Relaxed structures from a DFT study of a Si vacancy near the interface of SiO2 on Si(110)

They can include metastable forms and reference structures, such as a clean host or a free molecule. Learned potentials proposed many of the starting structures, and made any amorphous part.

A periodic cell (H6O73Si151, charge +2), relaxed in r2SCAN:
230
Lattice="10.8886 0 0 0 11.5491 0 -0.1241 0.8352 31.0585" pbc="T T T"
Si 1.526 4.103 0.528
Si 1.505 0.322 0.61
Si 7.929 2.163 0.619
Si 7.959 6.088 0.634
Si 2.871 6.052 0.673
Si 1.44 7.904 0.669
Si 2.727 9.874 0.699
Si 6.633 0.214 0.836
Si 2.911 2.205 0.764
Si 6.674 4.138 0.844
Si 8.073 9.93 0.805
Si 6.688 8.042 0.857
Si 9.508 2.204 2.427
Si 0.033 4.12 2.431
Si 9.522 6.046 2.446
Si 0.019 0.303 2.5
Si -0.001 7.961 2.552
Si 9.549 9.914 2.621
Si 4.076 6.047 2.696
Si 3.993 9.891 2.691
Si 5.349 0.253 2.768
Si 4.054 2.213 2.791
Si 5.405 4.122 2.781
Si 5.385 8.001 2.778
Si 8.191 2.198 4.443
Si 1.3 0.287 4.519
Si 1.289 4.135 4.47
Si 8.192 6.046 4.452
Si 1.303 7.968 4.53
Si 6.823 0.275 4.577
Si 2.637 2.211 4.621
Si 6.842 4.124 4.596
Si 2.659 6.047 4.553
Si 6.833 7.977 4.599
Si 2.638 9.9 4.581
Si 8.189 9.902 4.556
Si 9.505 2.2 6.413
Si 10.854 4.13 6.424
Si 9.494 6.056 6.426
Si 5.426 0.278 6.478
Si 10.856 0.277 6.476
Si 4.062 2.207 6.49
Si 5.436 4.125 6.485
Si 4.065 6.047 6.455
Si -0.024 7.964 6.472
Si 5.427 7.974 6.491
Si 4.059 9.904 6.469
Si 9.515 9.897 6.493
Si 8.137 2.2 8.341
Si 1.363 0.277 8.402
Si 6.776 0.277 8.4
Si 2.707 2.205 8.411
Si 1.344 4.13 8.351
Si 6.778 4.124 8.406
Si 2.726 6.042 8.388
Si 8.128 6.055 8.358
Si 1.358 7.965 8.391
Si 6.765 7.986 8.424
Si 2.71 9.893 8.412
Si 8.135 9.9 8.396
Si 4.06 2.194 10.327
Si 9.508 2.206 10.259
Si -0.018 4.129 10.275
Si 5.443 4.107 10.342
Si 4.084 6.048 10.33
Si 9.506 6.051 10.266
Si -0.008 7.962 10.312
Si 9.523 9.883 10.298
Si -0.036 11.821 10.348
Si 5.421 11.823 10.329
Si 5.42 7.987 10.364
Si 4.04 9.918 10.357
Si 8.185 2.158 12.202
Si 1.336 4.145 12.201
Si 2.719 6.05 12.236
Si 8.162 6.046 12.195
Si 1.341 7.964 12.249
Si 8.165 9.918 12.207
Si 1.362 11.836 12.25
Si 6.78 11.817 12.246
Si 2.683 2.214 12.263
Si 6.814 4.117 12.266
Si 6.795 7.975 12.297
Si 2.683 9.892 12.324
Si 4.081 2.189 14.137
Si 9.536 2.224 14.114
Si 0.013 4.112 14.14
Si 9.475 6.041 14.128
Si 4.089 6.066 14.149
Si 5.428 4.108 14.166
Si 0.038 7.934 14.211
Si 5.43 7.985 14.226
Si 9.368 9.666 14.19
Si 4.048 9.895 14.244
Si 5.417 11.82 14.158
Si 2.735 2.154 16.041
Si 8.246 2.163 16.044
Si 1.458 4.115 15.99
Si 8.081 6.031 16.005
Si 2.729 6.061 16.047
Si 1.262 11.855 15.989
Si 6.797 4.073 16.062
Si 2.622 9.911 16.145
Si 8.062 9.909 16.104
Si 6.774 11.857 16.064
Si 1.3 7.953 16.203
Si 6.701 7.957 16.207
Si 9.489 5.923 17.841
Si 0.178 4.194 17.9
Si 4.08 2.157 18.009
Si 9.642 2.33 17.957
Si 5.452 4.075 18.019
Si 4.035 5.964 17.986
Si 10.668 7.943 18.042
Si 9.415 9.941 17.996
Si -0.071 11.812 18
Si 5.448 11.793 18.007
Si 3.965 9.983 18.149
Si 5.269 7.928 18.173
O 8.579 2.746 19.141
O 8.539 5.496 19.12
H 3.179 2.17 19.197
O 0.997 4.348 19.328
O 3.107 5.913 19.332
O 0.927 11.601 19.286
O 6.421 11.698 19.322
O 6.347 4.078 19.404
O 8.528 10.097 19.371
O 6.071 7.69 19.595
O 3.153 10.279 19.554
Si 7.934 4.117 19.738
Si 1.913 5.332 20.251
Si 0.282 7.932 20.332
Si 1.775 10.684 20.336
Si 7.418 10.852 20.281
O 1.043 9.303 20.728
O 1.062 6.588 20.804
H 9.846 7.948 20.972
Si 6.091 8.185 21.141
O 6.635 9.709 21.105
O 8.288 4.122 21.28
O 8.075 11.905 21.303
O 2.502 4.515 21.488
O 1.93 11.518 21.688
O 4.605 8.204 21.79
O 6.98 7.202 22.083
O 3.116 2.107 22.376
O 4.961 3.996 22.379
Si 3.37 3.693 22.555
Si 8.737 4.606 22.744
Si 7.703 0.844 22.81
O 6.616 2.028 22.799
O 9.189 6.17 22.789
Si 2.088 0.993 22.938
O 9.98 3.728 23.243
Si 8.1 7.275 23.281
O 0.72 1.706 23.42
Si 6.091 3.426 23.409
Si 4.428 8.328 23.404
O 8.404 8.871 23.436
O 9.046 1.281 23.561
O 7.379 4.388 23.615
O 7.018 11.169 23.574
O 3.178 9.262 23.759
Si 10.222 2.298 23.973
O 4.123 6.852 24.013
O 5.809 8.929 24.018
O 2.941 4.051 24.081
Si 7.218 9.713 24.201
O 2.683 11.757 24.22
O 0.764 10.084 24.6
H 0.316 9.246 24.729
O 5.351 3.278 24.85
O 7.834 6.852 24.84
Si 2.363 10.256 24.751
Si 3.903 3.8 25.373
O 10.136 2.538 25.578
Si 3.616 6.697 25.551
O 2.012 6.959 25.644
O 7.582 9.913 25.761
O 10.296 7.173 25.919
O 9.089 4.89 26.126
O 4.008 5.235 26.125
Si 8.82 6.484 26.079
H 6.714 0.717 26.29
O 3.266 2.677 26.326
O 2.842 10.016 26.285
O 4.376 7.856 26.371
Si 9.47 3.443 26.744
Si 0.814 7.032 26.723
Si 6.768 10.892 26.786
O 5.287 10.309 26.952
Si 4.064 9.289 27.06
O 8.126 2.808 27.403
O 8.139 7.041 27.431
O 1.365 1.299 27.589
Si 2.644 2.269 27.746
O 0.88 5.746 27.672
O 1.025 8.295 27.697
O 10.473 3.577 28.013
O 7.468 10.847 28.246
O 9.854 12.017 28.354
O 2.174 3.615 28.526
O 9.686 9.411 28.507
O 3.728 1.468 28.649
Si 0.794 4.455 28.613
O 3.855 8.913 28.627
O 7.363 4.956 28.724
Si 7.446 3.357 28.767
Si 7.413 6.555 28.781
Si 0.53 12.116 28.757
O 5.928 2.828 28.858
O 5.909 7.155 28.868
Si 0.36 9.172 28.86
O 1.107 10.61 28.943
Si 8.926 10.791 28.886
Si 4.755 8.005 29.625
Si 4.805 2.046 29.7
O 8.3 2.914 30.091
O 8.293 6.987 30.092
O 0.655 1.328 30.19
O 0.553 4.871 30.163
O 0.474 8.497 30.327
O 3.76 7.003 30.429
O 8.855 10.876 30.498
O 5.526 0.882 30.563
H 3.554 10.71 30.625
O 4.022 3.031 30.723
O 5.502 9.001 30.659
H 5.576 5.036 30.785

A periodic cell (H6O73Si151, charge +2), relaxed in HSE06:
230
Lattice="10.8886 0 0 0 11.5491 0 -0.1241 0.8352 31.0585" pbc="T T T"
Si 1.53 4.097 0.541
Si 1.514 0.317 0.639
Si 7.93 2.168 0.644
Si 7.957 6.088 0.647
Si 2.871 6.05 0.683
Si 1.444 7.902 0.686
Si 2.73 9.869 0.729
Si 2.914 2.204 0.786
Si 8.061 9.932 0.816
Si 6.63 0.221 0.855
Si 6.676 4.139 0.867
Si 6.684 8.039 0.869
Si 9.511 2.204 2.445
Si 0.032 4.121 2.438
Si 0.017 0.302 2.516
Si 9.523 6.045 2.454
Si -0.004 7.961 2.56
Si 9.548 9.912 2.623
Si 4.078 6.044 2.705
Si 3.998 9.889 2.714
Si 5.348 0.254 2.785
Si 4.061 2.213 2.807
Si 5.406 4.125 2.8
Si 5.382 7.998 2.79
Si 1.302 0.286 4.528
Si 8.193 2.199 4.453
Si 1.29 4.135 4.474
Si 8.194 6.046 4.457
Si 1.304 7.967 4.534
Si 6.83 0.274 4.584
Si 2.635 2.213 4.627
Si 6.848 4.124 4.606
Si 2.658 6.047 4.558
Si 6.838 7.975 4.604
Si 2.636 9.9 4.594
Si 8.19 9.902 4.558
Si 9.509 2.201 6.415
Si 10.854 4.133 6.424
Si 9.498 6.057 6.425
Si 5.428 0.279 6.477
Si 10.856 0.278 6.479
Si 4.066 2.206 6.487
Si 5.436 4.126 6.487
Si 4.069 6.047 6.453
Si -0.024 7.965 6.472
Si 5.429 7.974 6.49
Si 4.063 9.903 6.471
Si 9.519 9.896 6.49
Si 8.136 2.201 8.335
Si 1.351 4.132 8.344
Si 1.371 0.277 8.397
Si 6.779 0.277 8.394
Si 2.71 2.208 8.404
Si 6.782 4.125 8.402
Si 2.731 6.044 8.383
Si 8.128 6.057 8.351
Si 1.364 7.965 8.383
Si 6.767 7.985 8.42
Si 2.714 9.893 8.408
Si 8.134 9.901 8.388
Si 9.512 2.21 10.245
Si 4.068 2.195 10.313
Si -0.015 4.132 10.26
Si 5.449 4.109 10.334
Si 4.091 6.048 10.319
Si 9.509 6.052 10.252
Si -0.005 7.961 10.297
Si 4.045 9.919 10.348
Si 9.527 9.88 10.284
Si 5.424 11.824 10.318
Si 10.846 11.823 10.329
Si 5.424 7.989 10.358
Si 2.692 2.229 12.243
Si 8.189 2.152 12.181
Si 1.34 4.152 12.182
Si 8.166 6.046 12.178
Si 2.725 6.053 12.221
Si 1.344 7.964 12.23
Si 8.165 9.917 12.187
Si 1.388 11.842 12.201
Si 6.783 11.814 12.233
Si 6.822 4.115 12.253
Si 6.798 7.971 12.288
Si 2.689 9.887 12.312
Si 4.088 2.189 14.112
Si 9.537 2.238 14.095
Si 0.026 4.121 14.123
Si 5.431 4.108 14.144
Si 9.476 6.041 14.107
Si 4.093 6.065 14.131
Si 5.418 11.817 14.138
Si 0.05 7.925 14.193
Si 5.432 7.984 14.212
Si 9.345 9.627 14.175
Si 4.051 9.892 14.228
Si 2.742 2.156 16.009
Si 8.25 2.154 16.026
Si 1.468 4.117 15.968
Si 6.807 4.067 16.028
Si 8.08 6.03 15.98
Si 2.736 6.063 16.029
Si 1.262 11.86 15.958
Si 6.775 11.853 16.04
Si 2.618 9.91 16.117
Si 8.051 9.902 16.093
Si 1.3 7.95 16.187
Si 6.696 7.951 16.196
Si 9.491 5.919 17.809
Si 9.653 2.332 17.928
Si 0.185 4.197 17.874
Si 4.09 2.152 17.973
Si 5.465 4.066 17.981
Si 4.046 5.951 17.964
Si 10.661 7.941 18.018
Si 9.416 9.944 17.974
Si -0.071 11.814 17.969
Si 5.449 11.786 17.983
Si 3.956 9.986 18.124
Si 5.258 7.926 18.162
O 8.597 2.744 19.113
O 8.543 5.486 19.083
H 3.188 2.175 19.158
O 0.997 4.349 19.301
O 3.126 5.873 19.308
O 8.536 10.116 19.348
O 0.927 11.608 19.25
O 6.415 11.683 19.297
O 6.361 4.062 19.361
O 3.147 10.294 19.523
O 6.049 7.694 19.586
Si 7.943 4.11 19.706
Si 1.92 5.322 20.226
Si 0.29 7.93 20.302
Si 1.768 10.692 20.305
Si 7.417 10.853 20.26
O 1.041 9.307 20.678
O 1.087 6.595 20.758
H 9.863 7.933 20.956
Si 6.092 8.185 21.133
O 6.648 9.701 21.078
O 8.293 4.121 21.245
O 8.058 11.908 21.286
O 2.485 4.513 21.476
O 1.898 11.515 21.663
O 4.614 8.212 21.791
O 6.982 7.205 22.073
O 3.067 2.102 22.347
O 4.933 3.964 22.356
Si 3.344 3.679 22.54
Si 8.715 4.598 22.718
Si 7.686 0.831 22.797
O 6.601 2.014 22.793
O 9.173 6.157 22.771
Si 2.051 0.985 22.919
O 9.942 3.709 23.233
Si 8.096 7.265 23.277
O 0.685 1.691 23.41
Si 6.068 3.413 23.387
Si 4.435 8.33 23.403
O 8.406 8.858 23.431
O 7.004 11.148 23.546
O 9.022 1.263 23.558
O 7.346 4.389 23.568
O 3.201 9.281 23.754
Si 10.192 2.286 23.969
O 4.099 6.862 24.008
O 5.822 8.906 24.019
O 2.929 4.034 24.066
Si 7.223 9.704 24.19
O 2.662 11.759 24.197
O 0.781 10.062 24.602
Si 2.375 10.26 24.747
O 5.338 3.274 24.83
O 7.847 6.841 24.836
H 0.344 9.224 24.752
Si 3.893 3.794 25.358
Si 3.601 6.696 25.546
O 10.107 2.534 25.571
O 2 6.952 25.658
O 7.594 9.926 25.741
O 10.292 7.157 25.943
O 9.073 4.882 26.132
O 4 5.23 26.098
Si 8.815 6.475 26.088
H 6.699 0.714 26.275
O 3.262 2.678 26.32
O 2.871 10.027 26.274
O 4.365 7.848 26.368
Si 0.81 7.033 26.743
Si 9.467 3.441 26.75
Si 6.78 10.892 26.774
O 5.314 10.283 26.953
Si 4.078 9.283 27.058
O 8.137 2.809 27.435
O 8.125 7.03 27.435
O 1.384 1.298 27.616
Si 2.656 2.276 27.749
O 0.888 5.766 27.71
O 1.019 8.308 27.7
O 10.492 3.587 27.996
O 7.495 10.862 28.222
O 9.876 12.019 28.383
O 2.184 3.625 28.516
O 9.697 9.42 28.532
O 3.752 1.49 28.646
Si 0.804 4.457 28.62
O 3.871 8.908 28.624
O 7.372 4.956 28.745
Si 7.46 3.361 28.797
Si 7.411 6.553 28.794
Si 0.55 12.113 28.783
O 5.943 2.838 28.893
O 5.907 7.145 28.882
Si 0.369 9.177 28.876
Si 8.935 10.799 28.896
O 1.123 10.608 28.961
Si 4.757 8.001 29.633
Si 4.811 2.059 29.718
O 8.309 2.927 30.122
O 8.285 6.987 30.105
O 0.677 1.317 30.216
O 0.566 4.848 30.174
O 0.49 8.502 30.339
O 3.755 7.01 30.438
O 8.824 10.88 30.502
O 5.521 0.895 30.586
O 4.013 3.032 30.736
O 5.504 8.99 30.669
H 3.56 10.707 30.658
H 5.576 5.032 30.81

A periodic cell (H6O73Si151, charge +1, net moment 1 μB), relaxed in HSE06:
230
Lattice="10.8886 0 0 0 11.5491 0 -0.1241 0.8352 31.0585" pbc="T T T"
Si 1.533 4.1 0.554
Si 1.511 0.317 0.672
Si 7.933 2.17 0.665
Si 2.875 6.056 0.692
Si 7.952 6.092 0.658
Si 1.442 7.902 0.704
Si 2.913 2.204 0.807
Si 2.728 9.87 0.758
Si 8.06 9.932 0.831
Si 6.631 0.222 0.871
Si 6.676 4.14 0.886
Si 6.675 8.043 0.877
Si 9.512 2.205 2.47
Si 0.033 4.124 2.456
Si 9.517 6.045 2.471
Si 0.018 0.302 2.559
Si -0.006 7.961 2.579
Si 9.546 9.913 2.643
Si 4.077 6.044 2.718
Si 3.995 9.89 2.742
Si 5.349 0.255 2.801
Si 4.058 2.211 2.829
Si 5.406 4.123 2.821
Si 5.381 8 2.805
Si 8.193 2.196 4.479
Si 1.289 4.134 4.496
Si 8.188 6.046 4.479
Si 1.294 0.285 4.589
Si 6.826 0.273 4.604
Si 6.843 4.121 4.632
Si 2.66 6.048 4.577
Si 1.301 7.966 4.556
Si 6.833 7.978 4.625
Si 2.635 9.901 4.625
Si 8.191 9.904 4.582
Si 2.635 2.211 4.654
Si 9.507 2.194 6.445
Si 10.848 4.129 6.445
Si 9.493 6.054 6.447
Si 5.429 0.278 6.5
Si 4.058 2.199 6.523
Si 5.435 4.118 6.517
Si 4.071 6.046 6.477
Si 5.431 7.98 6.519
Si 10.859 7.967 6.495
Si 4.056 9.906 6.507
Si 9.515 9.9 6.521
Si 10.86 0.277 6.563
Si 6.778 0.273 8.421
Si 2.7 2.194 8.44
Si 8.146 2.19 8.371
Si 1.346 4.122 8.362
Si 6.783 4.115 8.434
Si 2.713 6.043 8.394
Si 8.123 6.057 8.376
Si 1.357 7.972 8.404
Si 2.704 9.904 8.443
Si 8.148 9.908 8.431
Si 1.34 0.274 8.534
Si 6.77 7.991 8.454
Si 9.535 2.19 10.282
Si -0.015 4.129 10.281
Si 5.414 4.106 10.344
Si 4.068 6.048 10.321
Si 9.522 6.057 10.266
Si -0.002 7.975 10.324
Si 9.533 9.9 10.345
Si 5.413 11.816 10.335
Si 4.042 2.179 10.358
Si 5.4 7.984 10.374
Si 4.025 9.918 10.386
Si -0.003 11.82 10.552
Si 8.136 2.167 12.153
Si 1.356 4.139 12.191
Si 6.805 4.144 12.238
Si 2.714 6.059 12.229
Si 8.169 6.051 12.178
Si 8.157 9.878 12.229
Si 6.787 11.788 12.235
Si 2.681 2.192 12.289
Si 1.346 7.98 12.26
Si 6.789 7.965 12.273
Si 2.678 9.918 12.347
Si 1.311 11.851 12.666
Si 4.125 2.209 14.11
Si 9.418 2.386 14.066
Si 0.034 4.142 14.121
Si 5.446 4.123 14.138
Si 4.093 6.063 14.128
Si 9.486 6.061 14.105
Si 5.42 11.814 14.134
Si 0.011 7.951 14.19
Si 5.448 7.959 14.204
Si 9.431 9.771 14.178
Si 4.081 9.865 14.223
Si 1.299 11.844 15.621
Si 2.77 2.128 15.986
Si 8.23 2.15 16.02
Si 1.498 4.097 15.954
Si 6.811 4.079 16.02
Si 8.086 6.03 15.973
Si 2.741 6.058 16.025
Si 8.046 9.867 16.048
Si 6.784 11.827 16.027
Si 2.644 9.91 16.094
Si 6.692 7.942 16.193
Si 1.31 7.954 16.151
Si -0.02 11.792 17.742
Si 0.205 4.202 17.844
Si 9.504 5.91 17.785
Si 9.697 2.319 17.867
Si 9.423 9.956 17.902
Si 4.098 2.132 17.956
Si 5.478 4.042 17.972
Si 4.058 5.934 17.96
Si 10.658 7.945 17.97
Si 5.466 11.773 17.966
Si 5.262 7.912 18.138
Si 3.975 9.976 18.097
O 1.015 11.581 19.01
O 8.675 2.7 19.104
O 8.581 5.447 19.073
H 3.209 2.164 19.151
O 6.408 4.003 19.334
O 0.985 4.365 19.295
O 3.149 5.842 19.315
O 8.621 10.197 19.321
O 6.431 11.675 19.288
O 3.187 10.286 19.517
O 6.072 7.684 19.563
Si 7.989 4.061 19.676
Si 1.911 5.341 20.211
Si 0.284 7.959 20.242
Si 1.763 10.722 20.181
Si 7.463 10.864 20.23
O 1.011 9.359 20.591
O 1.104 6.641 20.72
H 9.874 7.952 20.934
O 6.725 9.682 21.043
Si 6.127 8.183 21.099
O 8.314 4.08 21.228
O 8.063 11.92 21.287
O 2.441 4.546 21.492
O 1.814 11.59 21.529
O 4.651 8.225 21.768
O 6.991 7.198 22.063
O 3.021 2.116 22.316
O 4.9 3.962 22.344
Si 3.307 3.688 22.527
Si 8.705 4.584 22.695
Si 7.664 0.829 22.789
Si 2 0.982 22.839
O 6.567 2.004 22.783
O 9.173 6.141 22.756
O 9.924 3.707 23.251
Si 8.104 7.255 23.264
O 0.644 1.671 23.388
Si 6.044 3.411 23.363
Si 4.453 8.318 23.376
O 8.414 8.848 23.427
O 7.323 4.388 23.531
O 6.988 11.135 23.529
O 8.978 1.272 23.586
O 3.207 9.259 23.719
Si 10.168 2.279 23.973
O 4.105 6.853 23.989
O 5.829 8.89 24.022
O 2.907 4.024 24.065
O 2.629 11.726 24.092
Si 7.228 9.696 24.177
O 0.781 10.021 24.577
H 0.357 9.178 24.738
Si 2.374 10.243 24.695
O 5.325 3.276 24.815
O 7.86 6.831 24.827
Si 3.881 3.79 25.347
Si 3.601 6.697 25.527
O 10.109 2.527 25.58
O 2 6.958 25.649
O 7.608 9.928 25.726
O 10.295 7.154 25.952
O 9.074 4.878 26.139
O 3.991 5.231 26.084
Si 8.816 6.471 26.088
O 2.889 10.041 26.226
H 6.718 0.716 26.271
O 3.26 2.676 26.322
O 4.363 7.849 26.349
Si 0.817 7.037 26.745
Si 9.472 3.439 26.759
Si 6.795 10.89 26.762
O 5.325 10.286 26.931
Si 4.083 9.291 27.031
O 8.122 7.028 27.434
O 8.147 2.81 27.454
O 1.386 1.305 27.639
O 0.903 5.771 27.713
O 1.028 8.314 27.699
Si 2.663 2.28 27.757
O 10.504 3.594 27.998
O 7.507 10.853 28.211
O 9.882 12.018 28.402
O 2.196 3.633 28.519
O 9.707 9.419 28.539
O 3.763 1.496 28.648
Si 0.815 4.463 28.626
O 3.88 8.921 28.601
O 7.372 4.96 28.748
Si 7.465 3.366 28.814
Si 7.407 6.557 28.797
Si 0.555 12.115 28.806
O 5.948 2.842 28.909
O 5.901 7.149 28.877
Si 0.381 9.178 28.882
Si 8.939 10.795 28.905
O 1.132 10.609 28.965
Si 4.754 8.015 29.626
Si 4.814 2.061 29.732
O 8.314 2.937 30.139
O 8.275 6.993 30.11
O 0.677 1.309 30.243
O 0.576 4.852 30.179
O 0.502 8.503 30.343
O 3.744 7.033 30.432
O 8.813 10.872 30.508
O 5.527 0.896 30.595
O 4.006 3.027 30.747
O 5.508 8.998 30.663
H 3.554 10.71 30.682
H 5.578 5.028 30.826

A periodic cell (H6O73Si151), relaxed in HSE06:
230
Lattice="10.8886 0 0 0 11.5491 0 -0.1241 0.8352 31.0585" pbc="T T T"
Si 1.526 4.126 0.55
Si 1.509 0.348 0.653
Si 7.933 2.206 0.66
Si 2.87 6.082 0.707
Si 7.965 6.126 0.652
Si 1.445 7.935 0.719
Si 2.914 2.236 0.797
Si 2.733 9.905 0.759
Si 8.055 9.971 0.838
Si 6.628 0.262 0.879
Si 6.679 4.18 0.877
Si 6.685 8.074 0.886
Si 0.017 0.353 2.527
Si 9.511 2.257 2.455
Si 0.033 4.175 2.452
Si 9.521 6.099 2.471
Si -0.004 8.015 2.588
Si 9.545 9.965 2.647
Si 4.074 6.094 2.729
Si 4 9.937 2.745
Si 5.349 0.306 2.809
Si 4.059 2.265 2.817
Si 5.408 4.178 2.811
Si 5.387 8.046 2.811
Si 1.296 0.349 4.539
Si 8.194 2.265 4.463
Si 1.287 4.202 4.495
Si 8.196 6.112 4.482
Si 6.831 0.337 4.61
Si 2.635 2.277 4.638
Si 6.846 4.191 4.62
Si 2.655 6.117 4.584
Si 1.297 8.033 4.567
Si 6.837 8.04 4.635
Si 2.636 9.964 4.625
Si 8.194 9.966 4.595
Si 9.509 2.278 6.421
Si 5.429 0.351 6.503
Si 10.861 0.355 6.49
Si 4.069 2.283 6.499
Si 5.43 4.211 6.497
Si 10.857 4.215 6.451
Si 4.065 6.133 6.48
Si 9.492 6.139 6.46
Si -0.023 8.046 6.513
Si 5.432 8.059 6.529
Si 4.057 9.979 6.513
Si 9.517 9.975 6.539
Si 8.11 2.296 8.315
Si 1.363 0.368 8.405
Si 6.771 0.355 8.427
Si 2.723 2.288 8.412
Si 1.369 4.223 8.367
Si 6.77 4.223 8.41
Si 2.746 6.148 8.425
Si 8.113 6.161 8.389
Si 1.362 8.056 8.429
Si 6.75 8.1 8.481
Si 2.713 9.99 8.457
Si 8.146 9.992 8.461
Si 9.487 2.3 10.198
Si -0.034 0.4 10.308
Si 4.074 2.275 10.33
Si -0.019 4.22 10.265
Si 5.439 4.203 10.343
Si 9.509 6.146 10.283
Si 5.436 0.345 10.368
Si 4.132 6.176 10.352
Si -0.003 8.063 10.352
Si 9.542 9.998 10.375
Si 5.437 8.155 10.458
Si 3.965 10.055 10.462
Si 8.202 2.245 12.155
Si 2.656 2.304 12.2
Si 6.822 4.169 12.238
Si 1.381 4.278 12.164
Si 8.151 6.124 12.204
Si 2.745 6.181 12.231
Si 1.346 8.089 12.299
Si 6.854 11.858 12.261
Si 1.017 0.626 12.41
Si 6.897 8.127 12.363
Si 2.505 10.142 12.408
Si 8.373 10.051 12.426
Si 9.887 2.017 13.78
Si 0.006 4.13 14.046
Si 4.04 2.157 14.083
Si 5.423 4.073 14.128
Si 4.129 6.066 14.129
Si 9.511 6.063 14.098
Si 5.434 11.822 14.139
Si 0.033 7.95 14.245
Si 5.421 8.021 14.211
Si 4.005 9.927 14.238
Si 9.832 10.031 14.474
Si 8.473 2.022 15.796
Si 2.569 1.918 15.89
Si 6.937 3.925 15.91
Si 1.46 3.993 15.884
Si 8.075 5.977 15.935
Si 0.999 11.483 15.882
Si 2.759 5.926 16.018
Si 6.871 11.807 16.001
Si 8.118 9.836 16.098
Si 1.339 7.809 16.192
Si 6.718 7.927 16.179
Si 2.627 9.787 16.177
Si 4.043 2.02 17.813
Si 9.71 2.221 17.832
Si 5.519 3.898 17.824
Si 0.195 4.12 17.798
Si 9.479 5.832 17.769
Si 4.131 5.817 17.901
Si 5.493 11.713 17.917
Si 10.651 7.859 18
Si 9.378 9.866 18.036
Si -0.063 11.69 17.991
Si 5.276 7.843 18.131
Si 3.999 9.907 18.122
O 8.619 2.625 19.003
O 8.523 5.364 19.037
H 3.223 2.103 19.057
O 1.02 4.293 19.227
O 6.355 3.867 19.258
O 3.279 5.638 19.294
O 0.97 11.549 19.263
O 6.421 11.627 19.276
O 8.515 9.988 19.436
O 3.227 10.267 19.548
Si 7.934 3.965 19.609
O 6.047 7.618 19.584
Si 1.986 5.215 20.148
Si 0.363 7.845 20.249
Si 1.819 10.625 20.29
Si 7.379 10.783 20.262
O 1.109 9.226 20.641
O 1.231 6.539 20.669
H 9.988 7.813 21.004
Si 6.055 8.127 21.111
O 6.572 9.659 21.096
O 8.258 3.984 21.173
O 8.014 11.842 21.302
O 2.436 4.397 21.451
O 1.9 11.424 21.683
O 4.581 8.137 21.791
O 6.94 7.15 22.069
O 4.901 3.896 22.337
O 3.055 2.021 22.386
Si 3.311 3.606 22.522
Si 8.68 4.512 22.626
O 9.134 6.074 22.699
Si 7.651 0.764 22.804
O 6.551 1.935 22.823
Si 2.021 0.907 22.92
O 9.906 3.642 23.187
Si 8.08 7.19 23.235
O 0.649 1.621 23.401
Si 6.038 3.358 23.364
Si 4.421 8.271 23.396
O 8.395 8.784 23.408
O 7.322 4.33 23.504
O 8.981 1.211 23.575
O 6.989 11.079 23.571
O 3.194 9.229 23.765
Si 10.16 2.236 23.95
O 4.08 6.813 24.024
O 5.808 8.836 24.025
O 2.909 3.996 24.05
Si 7.216 9.623 24.18
O 2.61 11.701 24.225
H 0.366 9.089 24.65
O 0.764 9.958 24.635
O 5.326 3.267 24.823
O 7.856 6.775 24.805
Si 2.356 10.195 24.755
Si 3.871 3.765 25.341
O 10.088 2.515 25.555
Si 3.583 6.666 25.56
O 1.986 6.952 25.673
O 7.599 9.837 25.735
O 10.282 7.152 25.941
O 9.084 4.867 26.146
O 3.956 5.193 26.105
Si 8.809 6.455 26.077
H 6.733 12.2 26.221
O 3.256 2.643 26.309
O 2.867 9.983 26.282
O 4.359 7.804 26.39
Si 9.467 3.419 26.748
Si 6.797 10.836 26.745
Si 0.792 7.029 26.755
O 5.321 10.249 26.928
Si 4.083 9.253 27.059
O 8.134 2.804 27.444
O 8.109 7.026 27.416
O 1.386 1.286 27.622
Si 2.658 2.265 27.748
O 0.863 5.749 27.702
O 1 8.288 27.73
O 10.499 3.557 27.991
O 7.501 10.842 28.199
O 9.876 12.015 28.386
O 2.187 3.624 28.497
Si 0.801 4.443 28.62
O 3.88 8.912 28.63
O 9.69 9.418 28.559
O 3.758 1.497 28.652
O 7.378 4.968 28.736
Si 7.457 3.373 28.803
Si 7.413 6.565 28.794
Si 0.549 12.111 28.793
O 5.936 2.86 28.89
O 5.908 7.157 28.89
Si 0.363 9.175 28.901
Si 8.927 10.802 28.905
O 1.119 10.604 28.962
Si 4.807 2.083 29.727
Si 4.765 8.018 29.652
O 8.303 2.948 30.129
O 8.288 7.007 30.099
O 0.68 1.324 30.217
O 0.573 4.849 30.17
O 0.487 8.522 30.369
O 3.758 7.037 30.458
O 8.797 10.911 30.504
O 5.526 0.932 30.6
O 3.999 3.064 30.726
O 5.516 9.018 30.67
H 3.555 10.739 30.68
H 5.591 5.067 30.809
